Relaxed surfaces of Lu2CuAgPb2 (P3m1)

Miller indices refer to the conventional cell with roughly a = 4.6 Å, c = 7.3 Å. A slab's termination, or an adsorbate's site, needn't be the most stable one. Unless it was free, the lattice is the bulk crystal's, which may come from another functional.

A (10-12) slab (3 Ag, 3 Cu, 6 Lu and 6 Pb atoms), relaxed in RPBE with the first 6 atoms held:
18
Lattice="4.7464 0 0 0 11.0867 0 0 0 22.1965" pbc="T T F"
Cu 0 7.817 10.378
Pb 2.373 2.839 11.004
Ag 0 1.267 11.308
Lu 0 4.961 11.306
Lu 2.373 10.467 11.265
Pb 2.373 7.272 11.819
Pb 0 6.063 7.864
Lu 0 2.639 8.626
Lu 2.373 8.08 8.644
Cu 2.373 0.806 8.689
Pb 0 10.366 8.814
Ag 2.373 4.836 8.939
Cu 2.373 4.895 13.237
Lu 0 7.378 13.839
Lu 2.373 2.041 14.015
Ag 2.373 9.362 14.07
Pb 0 11.01 14.062
Pb 0 4.288 14.657

A (10-12) slab (3 Ag, 3 Cu, 6 Lu and 6 Pb atoms), relaxed in RPBE with the first 8 atoms held:
18
Lattice="4.7464 0 0 0 11.0867 0 0 0 22.1965" pbc="T T F"
Pb 0 6.063 6.614
Cu 2.373 0.806 7.439
Lu 0 2.639 7.376
Lu 2.373 8.08 7.394
Pb 0 10.366 7.564
Ag 2.373 4.836 7.689
Cu 0 7.817 9.128
Pb 2.373 2.839 9.754
Lu 0 5.014 10.008
Lu 2.373 10.484 10.057
Ag 0 1.22 10.332
Pb 2.373 7.308 10.524
Cu 2.373 4.927 11.957
Lu 0 7.396 12.557
Lu 2.373 2.05 12.776
Ag 2.373 9.361 12.839
Pb 0 10.989 13.037
Pb 0 4.307 13.358

A (10-12) slab (3 Ag, 3 Cu, 6 Lu and 6 Pb atoms), relaxed in RPBE with the first 10 atoms held:
18
Lattice="4.7464 0 0 0 11.0867 0 0 0 22.1965" pbc="T T F"
Pb 0 4.288 6.29
Lu 2.373 2.041 6.931
Ag 2.373 9.362 6.876
Pb 0 11.01 6.885
Lu 0 7.378 7.108
Cu 2.373 4.895 7.709
Pb 2.373 7.272 9.128
Ag 0 1.267 9.638
Lu 0 4.961 9.641
Lu 2.373 10.467 9.681
Pb 2.373 2.827 10.039
Cu 0 7.842 10.589
Ag 2.373 4.871 12.04
Pb 0 10.381 12.141
Cu 2.373 0.804 12.267
Lu 0 2.645 12.345
Lu 2.373 8.107 12.314
Pb 0 6.093 13.101

A (10-12) slab with C added as an adsorbate (6 Ag, 1 C, 6 Cu, 12 Lu and 12 Pb atoms), relaxed in RPBE with the first 20 atoms held:
37
Lattice="9.4929 0 0 0 11.0867 0 0 0 22.1965" pbc="T T F"
Pb 0 4.288 6.29
Pb 4.746 4.288 6.29
Lu 2.373 2.041 6.931
Lu 7.12 2.041 6.931
Ag 2.373 9.362 6.876
Ag 7.12 9.362 6.876
Pb 0 11.01 6.885
Pb 4.746 11.01 6.885
Lu 0 7.378 7.108
Lu 4.746 7.378 7.108
Cu 2.373 4.895 7.709
Cu 7.12 4.895 7.709
Pb 2.373 7.272 9.128
Pb 7.12 7.272 9.128
Ag 0 1.267 9.638
Ag 4.746 1.267 9.638
Lu 0 4.961 9.641
Lu 4.746 4.961 9.641
Lu 2.373 10.467 9.681
Lu 7.12 10.467 9.681
Pb 7.12 2.873 10.048
Pb 2.373 2.772 10.108
Cu 0.01 7.815 10.549
Cu 4.737 7.815 10.549
Ag 2.373 4.853 12.019
Pb 0.026 10.284 12.102
Pb 4.72 10.284 12.102
Cu 2.373 0.674 12.238
Lu 7.12 8.043 12.289
Lu 2.373 8.102 12.314
Cu 7.12 0.466 12.401
Lu 4.88 2.554 12.445
Lu 9.36 2.554 12.445
Ag 7.12 4.749 12.518
C 7.12 2.419 12.616
Pb 0.039 6.129 13.037
Pb 4.707 6.129 13.037

A (10-12) slab (6 Ag, 6 Cu, 12 Lu and 12 Pb atoms), relaxed in RPBE with the first 20 atoms held:
36
Lattice="9.4929 0 0 0 11.0867 0 0 0 22.1965" pbc="T T F"
Pb 0 4.288 6.29
Pb 4.746 4.288 6.29
Lu 2.373 2.041 6.931
Lu 7.12 2.041 6.931
Ag 2.373 9.362 6.876
Ag 7.12 9.362 6.876
Pb 0 11.01 6.885
Pb 4.746 11.01 6.885
Lu 0 7.378 7.108
Lu 4.746 7.378 7.108
Cu 2.373 4.895 7.709
Cu 7.12 4.895 7.709
Pb 2.373 7.272 9.128
Pb 7.12 7.272 9.128
Ag 0 1.267 9.638
Ag 4.746 1.267 9.638
Lu 0 4.961 9.641
Lu 4.746 4.961 9.641
Lu 2.373 10.467 9.681
Lu 7.12 10.467 9.681
Pb 2.373 2.822 10.038
Pb 7.12 2.821 10.041
Cu 0.001 7.846 10.592
Cu 4.746 7.846 10.592
Ag 2.373 4.919 11.989
Ag 7.12 4.928 11.98
Cu 2.373 0.811 12.247
Cu 7.12 0.821 12.244
Pb -0.001 10.396 12.15
Pb 4.747 10.396 12.15
Lu 0.003 2.663 12.34
Lu 4.743 2.663 12.34
Lu 2.373 8.132 12.315
Lu 7.12 8.129 12.317
Pb 0 6.093 13.102
Pb 4.746 6.093 13.102
